Relaxed structures from a DFT study of interstitial H near the interface of orthorhombic Hf0.5Zr0.5O2(100) on amorphous SiO2

They can include metastable forms and reference structures, such as a clean host or a free molecule. Learned potentials proposed many of the starting structures, and made any amorphous part.

A periodic cell (HHf50O348Si74Zr50, net moment 1 μB), relaxed in HSE06:
523
Lattice="11.3553 11.343 0 -11.2586 11.343 0 0 0 25.8547" pbc="T T T"
O -1.566 19.326 0.02
O -1.617 7.978 0.061
O -0.085 10.251 0.072
O -0.048 21.599 0.051
O 2.893 5.992 0.162
O 4.968 7.625 0.24
O -6.38 7.701 0.195
O -4.035 8.817 0.249
O -4.474 12.375 0.223
O 6.815 12.351 0.162
O 2.906 17.356 0.177
O 0.353 6.786 0.318
O 7.279 8.825 0.256
O -1.921 13.238 0.275
O 9.367 13.202 0.251
O 0.372 18.101 0.335
O -8.852 10.937 0.374
O 2.477 10.923 0.38
O -6.35 15.454 0.418
O 4.933 15.469 0.647
Zr -2.172 4.106 0.907
Zr -2.161 15.457 0.948
Hf 1.101 16.281 0.924
Hf 1.092 4.978 0.951
Zr -8.846 13.189 0.957
Zr 2.486 13.178 0.958
Hf -7.741 9.341 1.075
Hf 3.565 9.28 1.063
Zr -0.022 8.585 1.226
Zr 0.052 19.935 1.197
Zr 4.659 5.819 1.303
Zr -4.443 10.626 1.329
Zr 6.852 10.644 1.302
Hf 6.021 14.032 1.347
Zr 4.676 17.298 1.269
Hf 10.523 11.949 1.436
Hf -0.777 11.954 1.439
Hf -5.34 14.095 1.375
Hf -3.018 18.733 1.416
Hf -3.086 7.355 1.457
O -0.362 3.649 1.795
O -4.73 6.183 1.843
O 8.809 10.742 1.755
O -2.475 10.781 1.758
O 4.302 12.891 1.767
O -7.022 12.951 1.792
O -0.362 15.047 1.838
O 1.864 8.452 1.885
O -4.66 17.546 1.882
O 1.92 19.794 1.896
O 2.033 3.412 2.45
O -6.03 10.1 2.397
O 5.324 10.086 2.424
O -3.565 14.662 2.436
O 7.736 14.674 2.421
O 2.057 14.781 2.443
O 0.943 1.087 2.459
O -2.273 5.532 2.479
O 0.998 12.446 2.465
O -7.132 7.913 2.633
O -1.41 7.947 2.604
O -2.361 16.953 2.59
O -1.33 19.267 2.565
O 3.22 5.589 2.665
O 4.158 7.921 2.67
O -0.26 10.24 2.704
O 6.541 12.362 2.748
O -0.219 21.571 2.689
O -4.788 12.356 2.778
O 3.433 16.917 2.761
O 0.713 6.153 2.929
O 7.494 8.713 2.947
O -3.849 8.866 2.884
O -8.303 10.729 3.023
O 3.018 10.731 3.047
O -5.955 15.386 3.007
O 0.809 17.465 2.95
O -1.507 1.627 3.101
O -1.456 12.979 3.114
O 5.356 15.081 3.222
Zr 0.264 2.858 3.607
Zr -4.103 5.235 3.636
Zr 2.42 7.326 3.615
Zr -6.673 11.844 3.617
Zr 4.63 11.845 3.614
Zr 0.281 14.183 3.624
Zr 2.492 18.676 3.621
Zr -2.026 9.723 3.727
Zr 9.278 9.7 3.725
Zr -4.194 16.462 3.658
Hf 3.439 4.081 4.022
Hf -1.005 6.32 4.015
Hf -5.637 8.583 3.967
Hf 5.652 8.594 3.973
Hf -10.051 10.885 3.987
Hf 1.263 10.887 3.997
Hf -3.308 13.161 4.035
Hf 8.026 13.168 4.024
H 5.78 14.686 3.998
Hf -0.93 17.642 4.017
Hf 3.369 15.414 4.084
O -0.948 4.237 4.514
O -5.481 6.547 4.499
O 5.852 6.544 4.481
O 1.267 8.8 4.51
O 8.119 11.117 4.531
O -7.739 13.337 4.47
O 3.514 13.31 4.475
O -0.911 15.592 4.521
O 1.313 20.129 4.508
O -3.172 11.13 4.558
O 0.518 1.291 5.026
O -6.224 10.34 5.025
O 5.074 10.353 5.035
O 0.562 12.628 5.036
O -1.676 19.443 5.05
O 2.77 5.823 5.121
O -1.73 8.118 5.07
O -3.951 14.911 5.066
O 7.339 14.924 5.072
O 1.697 3.557 5.235
O -7.363 8.084 5.247
O -2.769 17.177 5.22
O 2.765 17.171 5.158
O -2.757 5.818 5.257
O 3.97 8.085 5.275
O -0.572 10.386 5.283
O 6.241 12.661 5.335
O 1.698 14.891 5.259
O -0.527 21.723 5.272
O -5.049 12.642 5.36
O -4.315 8.832 5.648
O 0.207 6.546 5.702
O 6.987 8.841 5.662
O -8.814 11.099 5.705
O 2.476 11.088 5.734
O -6.557 15.616 5.715
O 4.702 15.586 5.73
O 0.221 17.876 5.731
O -2.069 13.389 5.76
O 9.231 13.374 5.753
Zr -2.18 4.075 6.312
Zr 4.583 6.348 6.287
Zr 0.085 8.636 6.272
Zr -4.442 10.893 6.291
Zr 6.86 10.905 6.282
Zr 2.359 13.129 6.306
Zr -8.942 13.151 6.282
Zr -2.147 15.438 6.305
Zr 4.637 17.685 6.269
Zr 0.132 19.973 6.272
Hf -3.17 7.436 6.593
Hf -7.649 9.683 6.607
Hf 3.661 9.683 6.622
Hf -0.894 11.983 6.617
Hf 10.425 11.98 6.613
Hf -3.129 18.781 6.588
Hf 1.374 5.148 6.653
Hf -5.394 14.231 6.671
Hf 5.92 14.234 6.7
Hf 1.406 16.494 6.692
O -4.871 6.241 7.111
O 1.931 8.578 7.142
O -4.825 17.6 7.114
O 1.978 19.921 7.135
O -0.349 4.002 7.174
O -2.626 10.857 7.191
O 8.68 10.858 7.179
O -7.121 13.108 7.195
O 4.186 13.102 7.203
O -0.319 15.346 7.189
O 0.835 1.144 7.591
O -1.404 7.967 7.645
O -5.896 10.249 7.647
O 0.871 12.485 7.601
O -1.362 19.315 7.64
O 3.152 5.677 7.692
O 5.416 10.253 7.654
O -3.627 14.794 7.723
O 7.691 14.792 7.738
O 3.203 17.014 7.71
O -0.27 10.228 7.834
O -2.483 17.052 7.845
O -0.22 21.574 7.825
O 1.994 3.41 7.939
O -2.528 5.706 7.854
O -7.024 7.994 7.856
O 4.278 7.998 7.876
O 2.033 14.749 7.95
O -4.735 12.519 7.994
O 6.575 12.525 7.985
O 0.766 6.288 8.335
O -3.78 8.591 8.311
O 7.527 8.589 8.32
O 0.811 17.641 8.349
O -1.523 1.779 8.415
O -8.231 10.835 8.364
O 3.077 10.841 8.377
O -1.482 13.118 8.428
O -6.007 15.327 8.42
O 5.304 15.321 8.431
Zr -4.355 5.24 8.919
Zr 2.507 7.447 8.883
Zr -2.075 9.751 8.889
Zr 9.228 9.754 8.882
Zr -4.313 16.581 8.914
Zr 2.566 18.793 8.88
Zr 0.189 2.898 8.951
Zr -6.513 11.995 8.96
Zr 4.797 11.997 8.969
Zr 0.225 14.238 8.96
Hf -10.078 10.835 9.144
Hf -1.086 6.434 9.182
Hf 1.227 10.833 9.152
Hf -1.048 17.78 9.184
Hf 3.431 4.054 9.35
Hf -5.594 8.723 9.282
Hf 5.714 8.723 9.29
Hf -3.322 13.287 9.357
Hf 7.994 13.288 9.359
Hf 3.474 15.401 9.353
O -5.591 6.634 9.684
O 5.714 6.631 9.687
O 1.222 8.784 9.661
O 1.274 20.13 9.654
O -0.979 4.372 9.829
O -0.935 15.72 9.833
O -2.99 11.298 9.982
O 8.316 11.298 9.975
O -7.71 13.329 9.995
O 3.597 13.329 10.002
O 0.651 1.232 10.099
O 0.7 12.573 10.104
O -1.695 8.173 10.232
O -6.128 10.485 10.24
O 5.18 10.486 10.246
O -1.648 19.52 10.229
O 2.741 5.844 10.255
O 2.785 17.192 10.26
O -2.88 5.99 10.405
O -0.581 10.395 10.368
O -3.946 15.07 10.412
O 7.363 15.07 10.418
O -2.837 17.336 10.402
O -0.532 21.739 10.361
O -7.404 8.221 10.538
O 1.617 3.559 10.626
O 3.902 8.22 10.551
O -5.053 12.816 10.637
O 6.257 12.817 10.634
O 1.663 14.905 10.63
O -4.27 8.981 10.931
O 7.036 8.983 10.939
O 0.019 6.574 11.012
O -6.587 15.671 11.048
O 4.72 15.676 11.048
O 0.062 17.92 11.013
O -2.132 2.233 11.14
O -9.025 10.866 11.114
O 2.277 10.863 11.122
O -2.089 13.578 11.145
Zr 4.464 6.427 11.446
Zr 0.133 8.684 11.45
Zr 4.511 17.77 11.444
Zr 0.184 20.028 11.441
Zr -2.254 4.299 11.497
Zr -9.074 12.912 11.51
Zr 2.231 12.911 11.514
Zr -2.21 15.643 11.497
Zr -4.562 10.986 11.682
Zr 6.746 10.986 11.685
Hf -1.276 11.772 11.668
Hf 10.039 11.772 11.664
Hf -3.067 7.581 11.831
Hf -3.018 18.925 11.833
Hf 1.239 5.284 11.852
Hf 1.284 16.629 11.852
Hf -5.347 14.412 12.11
Hf 5.96 14.414 12.109
O -4.916 6.408 12.15
O 6.391 6.41 12.153
O 1.821 8.265 12.294
Hf -7.95 9.524 12.31
Hf 3.354 9.523 12.321
O 1.874 19.607 12.284
O -0.435 4.01 12.518
O -0.39 15.356 12.518
O 0.278 1.504 12.598
O -2.852 11.15 12.6
O 8.46 11.151 12.594
O 0.322 12.847 12.598
O 3.009 5.843 12.829
O 3.06 17.182 12.83
O -1.413 8.207 12.881
O -0.348 10.353 12.948
O -1.362 19.552 12.878
O -0.291 21.696 12.941
O -2.523 5.83 12.991
O -7.792 12.359 12.968
O 3.513 12.354 12.97
O -2.474 17.175 12.991
O -6.14 10.421 13.078
O 5.169 10.42 13.083
O -5.176 12.636 13.137
O 6.129 12.636 13.135
O -6.683 7.771 13.17
O 4.624 7.769 13.179
O -3.803 15.184 13.227
O 7.503 15.183 13.229
O 1.9 3.297 13.268
O 1.941 14.639 13.269
Si 0.289 2.887 13.409
Si 0.33 14.23 13.409
O -4.014 8.32 13.519
O 7.296 8.319 13.524
Si -5.194 7.272 13.562
Si 6.114 7.272 13.566
O -6.723 14.785 13.571
O 4.579 14.781 13.568
O 0.806 5.869 13.77
Si -6.469 11.875 13.78
Si 4.838 11.875 13.781
O 0.856 17.215 13.771
Si -0.976 9.3 14.023
Si -0.919 20.644 14.017
Si -3.493 5.185 14.144
Si -3.443 16.528 14.143
O -8.593 9.88 14.174
O 2.709 9.879 14.185
Si 2.279 6.147 14.32
Si 2.33 17.487 14.319
Si 3.169 3.532 14.381
Si 3.213 14.871 14.379
O -4.815 6.058 14.608
O -4.765 17.4 14.61
O 0.303 8.747 14.821
O 0.361 20.088 14.814
O -0.251 2.688 14.867
O -0.221 14.027 14.862
O -2.11 9.605 15.135
O 9.211 9.608 15.133
O 2.898 4.911 15.167
O 2.527 7.462 15.198
Si 1.871 8.95 15.186
O 2.945 16.249 15.168
O 2.586 18.804 15.191
Si 1.929 20.291 15.176
O -6.501 12.03 15.406
O 4.805 12.031 15.407
O -2.622 5.007 15.489
O -8.391 13.72 15.478
O 2.906 13.712 15.471
O -2.572 16.347 15.486
O -10.903 11.646 15.995
O 0.399 11.641 15.985
Si -0.248 1.778 16.198
Si -0.201 13.117 16.194
Si -7.155 13.187 16.367
Si 4.14 13.184 16.365
O -1.798 7.362 16.466
O -6.195 14.499 16.54
O 5.09 14.502 16.542
O -1.734 18.702 16.455
Si -2.102 8.95 16.632
O -1.753 12.932 16.595
O 9.548 12.942 16.576
Si -2.035 20.29 16.628
Si -1.914 5.777 16.738
O 1.777 9.563 16.703
Si -1.853 17.118 16.728
O 1.84 20.905 16.692
O -0.524 5.015 17.071
O -0.461 16.357 17.052
Si 0.537 10.501 17.153
Si 0.603 21.84 17.152
O 0.527 2.64 17.322
O 0.589 13.984 17.305
O -3.765 14.404 17.341
O 7.524 14.411 17.322
O 7.801 9.143 17.431
O -3.526 9.151 17.434
O -0.864 9.689 17.392
O -0.798 21.027 17.391
Si 8.732 13.506 17.844
Si -5.222 14.922 17.759
Si 6.069 14.92 17.757
O -7.586 12.748 17.871
O 3.705 12.742 17.867
Si -2.556 13.505 17.868
Si -0.247 3.81 18.131
O -2.702 5.573 18.117
Si -0.179 15.156 18.116
O -2.63 16.914 18.113
O -5.163 16.497 18.156
O 6.123 16.492 18.164
O -10.439 11.314 18.515
O 0.826 11.341 18.51
O -1.597 3.086 18.7
O -3.145 12.267 18.7
O 8.131 12.259 18.656
O -1.521 14.436 18.705
Si -4.249 8.914 18.896
Si 7.091 8.908 18.898
Si -3.994 5.809 19.016
O 5.591 14.077 19.048
Si -3.923 17.147 19.013
O -5.707 14.09 19.053
O 5.479 9.049 19.186
O -5.864 9.051 19.179
O -4.018 7.381 19.3
O 7.323 7.375 19.305
Si -7.013 13.19 19.341
Si 4.279 13.184 19.336
O 0.701 15.672 19.338
O 0.626 4.317 19.363
O 1.278 6.874 19.692
O 1.302 18.238 19.693
O -3.549 9.956 19.912
O 7.804 9.952 19.906
O 0.593 9.351 20.032
Si 0.311 10.919 19.983
Si -2.81 11.384 20.004
Si 8.494 11.405 19.971
Si 0.357 22.285 19.985
O -1.246 11.171 20.142
O 10.067 11.261 20.104
O -6.561 11.875 20.133
O 4.722 11.866 20.129
O 0.575 20.707 20.087
O -3.862 5.069 20.438
Si 1.146 5.419 20.388
O -8.247 8.719 20.4
O 3.103 8.684 20.407
O -7.967 13.999 20.387
O 3.324 13.999 20.378
O -3.798 16.393 20.429
Si 1.197 16.773 20.374
Si 1.564 8.21 20.562
Si -6.643 8.787 20.601
Si 4.705 8.777 20.607
Si 1.576 19.57 20.573
O 2.615 5.074 20.926
O 2.669 16.435 20.91
O -10.271 11.765 21.149
O 1.032 11.738 21.156
O 8.009 12.246 21.235
O -6.187 15.7 21.225
O 5.111 15.688 21.218
O -3.266 12.216 21.284
Si 3.561 3.893 21.433
O -6.149 7.441 21.358
O 5.219 7.439 21.362
Si 3.597 15.239 21.419
O 0.18 5.529 21.686
O -6.273 9.93 21.689
O 5.063 9.931 21.69
Si -6.581 11.502 21.712
Si 4.724 11.496 21.708
Si -4.679 15.945 21.703
Si 6.609 15.96 21.708
O 0.231 16.856 21.675
O 1.07 7.947 22.086
O 1.108 19.274 22.099
O -4.046 14.581 22.267
O 7.252 14.602 22.278
O 3.306 11.746 22.379
O -8 11.773 22.373
Si -4.023 12.988 22.445
Si 7.272 13.004 22.416
O -5.511 12.377 22.544
O 5.783 12.396 22.528
Si -9.571 11.989 22.57
Si 1.734 11.959 22.576
O -4.841 5.771 22.843
Si 0.459 6.639 22.842
O -4.746 17.098 22.84
Si 0.493 17.96 22.838
Si -5.865 7.03 22.9
Si 5.483 7.008 22.902
O 3.357 3.651 23.026
O 3.382 15 23.013
O 1.38 2.12 23.163
O 1.43 13.435 23.166
O 4.109 6.665 23.661
O -0.892 6.803 23.703
O -5.148 8.235 23.734
O -10.073 10.912 23.681
O 1.24 10.889 23.697
O 4.124 18.033 23.681
O -0.865 18.109 23.692
O 6.186 8.205 23.759
O -3.185 12.724 23.807
O 8.128 12.715 23.763
O 1.631 6.231 23.859
O 1.651 17.562 23.874
Si 2.495 2.841 24.137
Si 2.539 14.174 24.127
Si 2.85 6.935 24.674
Si 2.853 18.307 24.682
O -7.96 13.077 24.975
O 3.374 13.098 24.975
O 2.702 8.464 25.17
Si -5.408 8.709 25.238
O 2.677 19.828 25.181
Si -1.119 6.456 25.288
Si 5.894 8.655 25.264
Si -10.159 11.096 25.266
Si 1.162 11.08 25.283
Si -3.318 13.22 25.312
Si 7.988 13.205 25.267
Si -1.077 17.783 25.28
O 1.867 3.579 25.492
O -0.613 4.811 25.524
O 1.907 14.917 25.478
O -0.596 16.128 25.516
O -6.067 10.129 25.646
O 7.467 14.695 25.635
O 5.229 10.077 25.659
O -3.818 14.722 25.66
O 0.595 1.216 25.788
O -2.669 5.894 25.797
O 0.669 12.552 25.793
O -2.62 17.239 25.833
